Relaxed point defects in Bi4As2S3 (P-3m1)

Each is one defect in a periodic cell, named by the atoms that it adds and removes. Nearby atoms may have rearranged, and its site needn't be the most stable one. Unless it was free, the lattice is the bulk crystal's, which may come from another functional.

One interstitial Si atom (As14Bi28S21Si, charge +2), loosely relaxed in r2SCAN+rVV10:
64
Lattice="8.218 7.117 0 -2.0545 10.6755 0 0 0 16.2386" pbc="T T T"
S 0.019 0.026 -0.001
S 2.045 3.586 0.026
S 4.088 7.108 0.015
S -0.021 7.093 0.087
Bi -0.005 2.384 1.788
Bi 6.134 5.915 1.805
Bi 0.009 9.481 1.795
Bi 4.016 9.511 1.791
Bi 6.186 12.979 1.763
Bi 2.097 13.095 1.78
Bi 2.053 5.932 1.866
As 6.102 8.332 3.359
As 0.065 11.898 3.359
As 6.183 15.343 3.354
As 4.128 4.719 3.464
As 0.002 4.759 3.465
As 2.079 8.316 3.468
As 4.102 11.853 3.498
Bi 0.01 0.021 4.941
Bi 2.106 3.541 5.443
Bi -0.033 7.037 5.438
Bi 4.08 7.165 5.435
Bi 6.16 10.642 5.426
Bi 2.12 10.753 5.422
Bi 4.151 14.252 5.428
S 0.054 2.117 6.724
S 6.417 6.042 6.738
S -0.253 9.615 6.748
S 2.077 5.927 6.794
S 4.122 9.502 6.815
S 6.179 13.014 6.808
S 2.091 13.077 6.83
Si -1.957 10.561 8.114
S 4.076 4.737 9.414
S -0.018 4.772 9.431
S 2.053 8.295 9.426
S 4.07 11.855 9.448
S 6.358 8.198 9.504
S -0.25 11.727 9.504
S 6.134 15.706 9.518
Bi 2.021 3.585 10.815
Bi 0.04 7.137 10.826
Bi 4.109 7.095 10.805
Bi 2.06 10.627 10.806
Bi 6.184 10.71 10.785
Bi 4.015 14.223 10.813
Bi 8.174 7.139 11.292
As 2.042 5.932 12.746
As 4.083 9.481 12.785
As 2.046 13.084 12.765
As 6.158 13.053 12.78
As -0.025 2.464 12.894
As 6.089 5.901 12.887
As 0.043 9.47 12.873
Bi 2.138 8.301 14.441
Bi 0.012 11.876 14.443
Bi 4.12 11.874 14.375
Bi 6.164 15.405 14.436
Bi 4.063 4.706 14.466
Bi -0.016 4.832 14.472
Bi 6.151 8.323 14.458
S 2.062 10.677 16.219
S 6.165 10.701 16.173
S 4.109 14.208 16.216

One interstitial Si atom (As14Bi28S21Si, charge +4), loosely relaxed in r2SCAN+rVV10:
64
Lattice="8.218 7.117 0 -2.0545 10.6755 0 0 0 16.2386" pbc="T T T"
S 2.093 3.577 0.04
S 8.197 7.154 0.043
S 6.136 10.684 0.045
S -0.013 7.101 0.056
S 4.11 7.089 0.06
S 2.039 10.618 0.081
S 4.136 14.209 0.053
Bi 6.157 13.061 1.687
Bi -0.033 2.285 1.787
Bi 2.053 5.929 1.753
Bi 6.15 5.947 1.756
Bi 0.087 9.525 1.772
Bi 4.091 9.469 1.755
Bi 1.984 13.114 1.77
As 4.138 4.748 3.413
As 2.064 8.281 3.431
As 6.172 8.29 3.422
As 0.008 11.859 3.4
As 4.134 11.857 3.444
As 0.006 4.76 3.468
As 6.16 15.377 3.468
Bi 2.116 3.684 5.219
Bi 8.135 7.099 5.224
Bi 2.131 10.602 5.219
Bi 0.031 6.907 5.303
Bi 5.979 10.763 5.278
Bi 4.299 14.37 5.293
Bi 4.123 7.13 5.46
S 6.177 13.026 6.736
S 2.095 5.883 6.773
S 6.224 5.961 6.762
S 4.091 9.51 6.76
S 0.329 2.208 6.904
S 0.008 9.832 6.942
S 1.772 12.851 6.946
Si 0.011 11.861 7.61
S -0.01 4.801 9.422
S 4.077 4.778 9.429
S 2.061 8.298 9.426
S 6.114 8.27 9.422
S 4.12 11.823 9.431
S 6.09 15.397 9.421
S -0.029 11.873 9.723
Bi 4.092 7.124 10.804
Bi -0.04 7.18 10.757
Bi 6.21 10.675 10.755
Bi 4.06 14.177 10.78
Bi 2.051 3.805 10.88
Bi 7.981 6.994 10.887
Bi 2.234 10.563 10.901
As -0.017 2.364 12.814
As 6.14 5.914 12.843
As -0.002 9.497 12.806
As 4.126 9.497 12.836
As 2.033 13.056 12.802
As 6.151 13.055 12.798
As 2.02 5.948 12.851
Bi -0.003 11.871 14.345
Bi -0.027 4.735 14.403
Bi 4.065 4.724 14.434
Bi 6.218 8.292 14.439
Bi 2.064 8.363 14.42
Bi 4.128 11.909 14.392
Bi 6.196 15.41 14.397

One interstitial Si atom (As14Bi28S21Si), loosely relaxed in r2SCAN+rVV10:
64
Lattice="8.218 7.117 0 -2.0545 10.6755 0 0 0 16.2386" pbc="T T T"
Bi 2.134 5.929 1.733
Bi -0.023 9.395 1.661
Bi 2.148 13.022 1.675
Bi 4.168 9.478 1.823
Bi 6.297 13.057 1.809
Bi -0.008 2.278 1.853
Bi 6.169 5.888 1.877
As 2.084 8.293 3.333
As 0.011 11.687 3.317
As 4.138 11.85 3.328
As 0.086 4.695 3.408
As 4.105 4.673 3.397
As 6.23 15.405 3.362
As 6.23 8.253 3.483
Bi 0.086 7.13 5.312
Bi 4.179 14.317 5.311
Bi 3.86 6.87 5.399
Bi 2.466 10.65 5.405
Bi 6.286 11.062 5.396
Si -0.625 11.084 5.525
Bi 2.188 3.059 5.645
Bi 7.067 7.848 6.269
S 4.308 9.388 6.711
S 0.221 9.498 6.694
S 1.941 5.922 6.812
S 2.417 12.944 6.832
S 6.228 13.29 6.794
S 5.733 5.561 6.958
S -0.111 3.092 7.087
S 2.027 8.307 9.44
S 6.196 8.253 9.433
S 4.143 11.829 9.436
S -0.013 11.865 9.413
S 6.147 15.43 9.433
S 4.024 4.697 9.467
S -0.014 4.861 9.532
Bi 4.086 7.102 10.776
Bi -2.041 10.668 10.809
Bi 2.102 10.705 10.771
Bi 6.204 10.725 10.803
Bi 4.139 14.265 10.809
Bi 2.079 3.541 10.85
Bi 0.031 7.169 10.885
As 6.159 5.905 12.746
As -0.015 2.337 12.802
As 2.055 5.93 12.772
As 0.01 9.511 12.823
As 4.1 9.459 12.768
As 2.045 13.026 12.778
As 6.16 13.027 12.776
Bi 0.031 4.715 14.395
Bi 4.144 4.733 14.399
Bi 2.114 8.292 14.386
Bi 6.194 8.315 14.392
Bi 4.15 11.83 14.388
Bi 0.029 11.885 14.413
Bi 6.195 15.459 14.353
S 6.173 10.602 16.137
S 2.098 3.542 16.192
S -0.01 7.036 16.182
S 4.083 7.056 16.198
S -2.04 10.64 16.19
S 2.133 10.653 16.232
S 4.026 14.178 16.232

One interstitial Si atom (As14Bi28S21Si, charge +1, atomic moments summing to 0.7 μB), loosely relaxed in r2SCAN+rVV10:
64
Lattice="8.218 7.117 0 -2.0545 10.6755 0 0 0 16.2386" pbc="T T T"
S -0.015 7.16 0.006
S 6.205 10.819 0.033
S 3.997 14.203 0.036
Bi 2.166 5.898 1.745
Bi 0.128 9.429 1.666
Bi 2.217 13.023 1.706
Bi 6.314 12.951 1.724
Bi 0.042 2.254 1.849
Bi 4.227 9.411 1.804
Bi 6.256 5.99 1.853
As 2.118 8.275 3.343
As 4.198 11.819 3.345
As 0.079 4.709 3.375
As 4.197 4.739 3.351
As 6.224 8.298 3.456
As -0.014 11.755 3.528
As 6.267 15.547 3.505
Si -1.234 10.239 4.906
Bi 2.324 3.466 5.343
Bi 0.188 6.942 5.332
Bi 2.394 10.581 5.343
Bi 4.247 14.14 5.312
Bi 4.172 7.002 5.388
Bi 6.384 10.711 5.44
S 0.096 9.482 6.473
S 2.198 12.938 6.734
S 2.155 5.905 6.755
S 4.285 9.411 6.771
S 6.251 13.075 6.755
S 0.238 2.92 6.908
S 5.749 5.541 6.902
Bi 7.612 7.466 7.053
S 1.98 8.337 9.403
S 4.065 11.909 9.412
S 3.989 4.742 9.482
S -0.065 4.854 9.491
S -0.051 11.884 9.452
S 6.091 15.496 9.455
S 6.089 8.389 9.555
Bi 2.007 3.565 10.823
Bi 4.017 7.128 10.816
Bi -0.023 7.187 10.829
Bi 2.045 10.714 10.754
Bi 4.05 14.24 10.788
Bi 8.196 7.108 10.913
Bi 6.157 10.774 10.855
As -0.057 2.425 12.812
As 2.017 5.978 12.781
As 6.126 5.985 12.795
As -0.04 9.536 12.82
As 4.063 9.519 12.79
As 2.02 13.08 12.775
As 6.114 13.115 12.808
Bi 4.079 4.749 14.415
Bi 0.008 4.763 14.399
Bi 2.092 8.311 14.397
Bi 6.159 8.321 14.367
Bi 0.008 11.904 14.424
Bi 4.102 11.905 14.382
Bi 6.173 15.486 14.38
S 0.019 0.046 16.222
S 2.067 3.58 16.171
S 4.092 7.097 16.193
S 2.024 10.706 16.207

One interstitial Si atom (As14Bi28S21Si, charge +3, atomic moments summing to 0.7 μB), loosely relaxed in r2SCAN+rVV10:
64
Lattice="8.218 7.117 0 -2.0545 10.6755 0 0 0 16.2386" pbc="T T T"
S 0.022 0.034 0
S 2.045 3.564 0.022
S 4.091 7.133 0.003
S -0.032 7.092 0.079
Bi -0.012 2.391 1.785
Bi 6.131 5.904 1.817
Bi 0.008 9.497 1.785
Bi 4.023 9.507 1.788
Bi 6.201 12.99 1.757
Bi 2.099 13.101 1.783
Bi 2.056 5.928 1.887
As 6.104 8.335 3.365
As 0.073 11.911 3.351
As 6.172 15.338 3.354
As 4.121 4.712 3.485
As 0.005 4.766 3.479
As 2.079 8.311 3.477
As 4.108 11.86 3.536
Bi 0.021 0.018 4.918
Bi -0.048 7.017 5.446
Bi 4.06 7.205 5.425
Bi 6.147 10.607 5.436
Bi 2.122 10.796 5.417
Bi 4.199 14.248 5.448
Bi 2.137 3.535 5.466
S 0.045 2.027 6.771
S 2.071 5.934 6.784
S 6.497 6.098 6.781
S 4.109 9.516 6.824
S -0.301 9.641 6.788
S 6.183 12.994 6.825
S 2.112 13.083 6.843
Si -1.956 10.555 8.106
S 4.058 4.73 9.404
S -0.019 4.791 9.418
S 2.066 8.282 9.412
S 6.41 8.174 9.459
S -0.333 11.685 9.464
S 4.069 11.841 9.457
S 6.134 15.788 9.482
Bi 1.981 3.603 10.812
Bi 4.134 7.06 10.788
Bi 0.061 7.163 10.821
Bi 2.061 10.586 10.802
Bi 6.202 10.711 10.765
Bi 3.97 14.201 10.812
Bi 8.173 7.139 11.311
As 2.042 5.934 12.709
As 4.079 9.491 12.771
As 6.159 13.047 12.766
As 2.048 13.086 12.752
As -0.023 2.469 12.894
As 6.08 5.897 12.892
As 0.04 9.468 12.87
Bi 2.137 8.314 14.445
Bi -0.001 11.88 14.446
Bi 4.123 11.878 14.354
Bi 6.166 15.391 14.427
Bi 4.067 4.7 14.465
Bi -0.016 4.827 14.469
Bi 6.146 8.312 14.465
S 2.051 10.653 16.233
S 6.171 10.707 16.185
S 4.107 14.232 16.222
